Relaxed surfaces of HfMg2Zr2 (R-3m)

Miller indices refer to the conventional cell with roughly a = 3.2 Å, c = 38.9 Å. A slab's termination, or an adsorbate's site, needn't be the most stable one. Unless it was free, the lattice is the bulk crystal's, which may come from another functional.

A (0001) slab (HfMg2Zr2), relaxed in RPBE:
5
Lattice="3.2304 0 0 -1.6152 2.7976 0 0 0 25.4927" pbc="T T F"
Mg 0 0 7.498
Zr 1.615 0.933 10.208
Hf 0 1.865 12.746
Zr 0 0 15.285
Mg 1.615 0.933 17.995

A (0001) slab with H added as an adsorbate (HHf4Mg8Zr8), relaxed in RPBE with the first 12 atoms held:
21
Lattice="6.4608 0 0 -3.2304 5.5952 0 0 0 25.4927" pbc="T T F"
Mg 0 0 6.248
Mg 3.23 0 6.248
Mg -1.615 2.798 6.248
Mg 1.615 2.798 6.248
Zr 1.615 0.933 8.958
Zr 4.846 0.933 8.958
Zr 0 3.73 8.958
Zr 3.23 3.73 8.958
Hf 0 1.865 11.496
Hf 3.23 1.865 11.496
Hf -1.615 4.663 11.496
Hf 1.615 4.663 11.496
Zr 3.23 0 13.969
Zr 1.619 2.8 14.061
Zr 4.842 2.8 14.061
Zr 3.23 5.591 14.061
Mg 1.631 0.923 16.735
Mg 4.829 0.923 16.735
Mg 0 3.749 16.735
Mg 3.23 3.73 16.677
H 3.23 0 17.587

A (0001) slab with H added as an adsorbate (HHf4Mg8Zr8), relaxed in RPBE with the first 12 atoms held:
21
Lattice="6.4608 0 0 -3.2304 5.5952 0 0 0 25.4927" pbc="T T F"
Mg 0 0 6.248
Mg 3.23 0 6.248
Mg -1.615 2.798 6.248
Mg 1.615 2.798 6.248
Zr 1.615 0.933 8.958
Zr 4.846 0.933 8.958
Zr 0 3.73 8.958
Zr 3.23 3.73 8.958
Hf 0 1.865 11.496
Hf 3.23 1.865 11.496
Hf -1.615 4.663 11.496
Hf 1.615 4.663 11.496
Zr -1.609 2.801 13.999
Zr 1.609 2.801 13.999
Zr 0 5.588 13.999
Zr 0 0 14.216
H 0 0 16.366
Mg 1.701 0.982 16.716
Mg 4.76 0.982 16.716
Mg 3.23 3.631 16.716
Mg 0 3.73 16.663

A (0001) slab with H added as an adsorbate (HHf4Mg8Zr8), relaxed in RPBE with the first 12 atoms held:
21
Lattice="6.4608 0 0 -3.2304 5.5952 0 0 0 25.4927" pbc="T T F"
Mg 0 0 6.248
Mg 3.23 0 6.248
Mg -1.615 2.798 6.248
Mg 1.615 2.798 6.248
Zr 1.615 0.933 8.958
Zr 4.846 0.933 8.958
Zr 0 3.73 8.958
Zr 3.23 3.73 8.958
Hf 0 1.865 11.496
Hf 3.23 1.865 11.496
Hf -1.615 4.663 11.496
Hf 1.615 4.663 11.496
Zr 0 0.026 14.035
Zr -1.593 2.785 14.035
Zr 1.593 2.785 14.035
Zr 3.23 0 14.064
H 0 1.865 15.019
Mg 3.23 3.73 16.714
Mg 1.619 0.93 16.823
Mg 4.842 0.93 16.823
Mg 0 3.734 16.823

A (0001) slab with OH added as an adsorbate (HHf4Mg8OZr8), relaxed in RPBE with the first 12 atoms held:
22
Lattice="6.4608 0 0 -3.2304 5.5952 0 0 0 25.4927" pbc="T T F"
Mg 0 0 6.248
Mg 3.23 0 6.248
Mg -1.615 2.798 6.248
Mg 1.615 2.798 6.248
Zr 1.615 0.933 8.958
Zr 4.846 0.933 8.958
Zr 0 3.73 8.958
Zr 3.23 3.73 8.958
Hf 0 1.865 11.496
Hf 3.23 1.865 11.496
Hf -1.615 4.663 11.496
Hf 1.615 4.663 11.496
Zr 1.615 2.798 13.972
Zr 3.242 0.006 14.066
Zr 6.449 0.006 14.066
Zr 4.846 2.785 14.065
Mg 4.846 0.931 16.654
Mg 1.615 0.926 16.779
Mg -0.006 3.734 16.778
Mg 3.237 3.734 16.778
O 1.615 2.798 17.788
H 1.615 2.798 18.759

A (0001) slab with OH added as an adsorbate (HHf4Mg8OZr8), relaxed in RPBE with the first 12 atoms held:
22
Lattice="6.4608 0 0 -3.2304 5.5952 0 0 0 25.4927" pbc="T T F"
Mg 0 0 6.248
Mg 3.23 0 6.248
Mg -1.615 2.798 6.248
Mg 1.615 2.798 6.248
Zr 1.615 0.933 8.958
Zr 4.846 0.933 8.958
Zr 0 3.73 8.958
Zr 3.23 3.73 8.958
Hf 0 1.865 11.496
Hf 3.23 1.865 11.496
Hf -1.615 4.663 11.496
Hf 1.615 4.663 11.496
Zr 6.46 0 14.001
Zr -1.615 2.798 14.001
Zr 1.615 2.798 14.001
Zr 3.23 0.001 14.197
Mg 3.235 3.734 16.586
Mg 1.613 0.94 16.838
Mg 4.858 0.941 16.838
Mg 0.004 3.724 16.837
O 0.006 1.868 17.879
H 0.005 1.869 18.852
